Relaxed surfaces of SiZrS (P4/nmm)

Miller indices refer to the conventional cell with roughly a = 3.5 Å, c = 8.1 Å. A slab's termination, or an adsorbate's site, needn't be the most stable one. Unless it was free, the lattice is the bulk crystal's, which may come from another functional.

A (001) slab (4 S, 4 Si and 4 Zr atoms), relaxed in RPBE:
12
Lattice="3.5727 0 0 0 3.5727 0 0 0 29.4037" pbc="T T F"
S 2.68 2.68 7.429
Zr 0.893 0.893 8.42
Si 2.68 0.893 10.598
Si 0.893 2.68 10.598
Zr 2.68 2.68 12.802
S 0.893 0.893 13.691
S 2.68 2.68 15.713
Zr 0.893 0.893 16.602
Si 2.68 0.893 18.806
Si 0.893 2.68 18.806
Zr 2.68 2.68 20.984
S 0.893 0.893 21.975

A (001) slab with CO added as an adsorbate (1 C, 1 O, 16 S, 16 Si and 16 Zr atoms), relaxed in RPBE with the first 24 atoms held:
50
Lattice="7.1455 0 0 0 7.1455 0 0 0 29.4037" pbc="T T F"
S 2.68 2.68 6.179
S 6.252 2.68 6.179
S 2.68 6.252 6.179
S 6.252 6.252 6.179
Zr 0.893 0.893 7.17
Zr 4.466 0.893 7.17
Zr 0.893 4.466 7.17
Zr 4.466 4.466 7.17
Si 2.68 0.893 9.348
Si 6.252 0.893 9.348
Si 0.893 2.68 9.348
Si 4.466 2.68 9.348
Si 2.68 4.466 9.348
Si 6.252 4.466 9.348
Si 0.893 6.252 9.348
Si 4.466 6.252 9.348
Zr 2.68 2.68 11.552
Zr 6.252 2.68 11.552
Zr 2.68 6.252 11.552
Zr 6.252 6.252 11.552
S 0.893 0.893 12.441
S 4.466 0.893 12.441
S 0.893 4.466 12.441
S 4.466 4.466 12.441
S 2.68 2.679 14.461
S 6.252 2.679 14.462
S 2.68 6.252 14.462
S 6.252 6.252 14.465
Zr 0.895 0.895 15.355
Zr 4.464 0.895 15.355
Zr 0.895 4.464 15.355
Zr 4.464 4.464 15.355
Si 2.679 0.896 17.569
Si 6.252 0.899 17.551
Si 0.896 2.68 17.569
Si 4.462 2.68 17.569
Si 2.679 4.463 17.569
Si 6.252 4.46 17.551
Si 0.899 6.252 17.551
Si 4.46 6.252 17.551
Zr 6.252 2.68 19.736
Zr 2.679 6.252 19.736
Zr 6.251 6.252 19.706
Zr 2.679 2.68 19.808
S 0.863 0.864 20.727
S 4.495 0.864 20.727
S 0.863 4.496 20.727
S 4.495 4.496 20.727
C 2.677 2.68 22.275
O 2.676 2.681 23.417

A (001) slab with CO added as an adsorbate (1 C, 1 O, 16 S, 16 Si and 16 Zr atoms), relaxed in RPBE with the first 24 atoms held:
50
Lattice="7.1455 0 0 0 7.1455 0 0 0 29.4037" pbc="T T F"
S 2.68 2.68 6.179
S 6.252 2.68 6.179
S 2.68 6.252 6.179
S 6.252 6.252 6.179
Zr 0.893 0.893 7.17
Zr 4.466 0.893 7.17
Zr 0.893 4.466 7.17
Zr 4.466 4.466 7.17
Si 2.68 0.893 9.348
Si 6.252 0.893 9.348
Si 0.893 2.68 9.348
Si 4.466 2.68 9.348
Si 2.68 4.466 9.348
Si 6.252 4.466 9.348
Si 0.893 6.252 9.348
Si 4.466 6.252 9.348
Zr 2.68 2.68 11.552
Zr 6.252 2.68 11.552
Zr 2.68 6.252 11.552
Zr 6.252 6.252 11.552
S 0.893 0.893 12.441
S 4.466 0.893 12.441
S 0.893 4.466 12.441
S 4.466 4.466 12.441
S 2.68 2.679 14.461
S 6.253 2.679 14.461
S 2.68 6.252 14.461
S 6.253 6.252 14.461
Zr 0.894 0.893 15.353
Zr 4.466 0.893 15.353
Zr 0.894 4.465 15.353
Zr 4.466 4.465 15.353
Si 2.68 0.892 17.559
Si 6.253 0.892 17.559
Si 0.894 2.679 17.559
Si 4.467 2.679 17.559
Si 2.68 4.465 17.559
Si 6.253 4.465 17.559
Si 0.894 6.252 17.559
Si 4.466 6.252 17.559
Zr 2.681 2.679 19.736
Zr 6.253 2.679 19.737
Zr 2.681 6.251 19.736
Zr 6.253 6.251 19.736
S 0.894 0.892 20.731
S 4.466 0.892 20.73
S 0.895 4.465 20.73
S 4.466 4.465 20.729
C 6.96 2.318 24.75
O 0.642 1.858 25.385
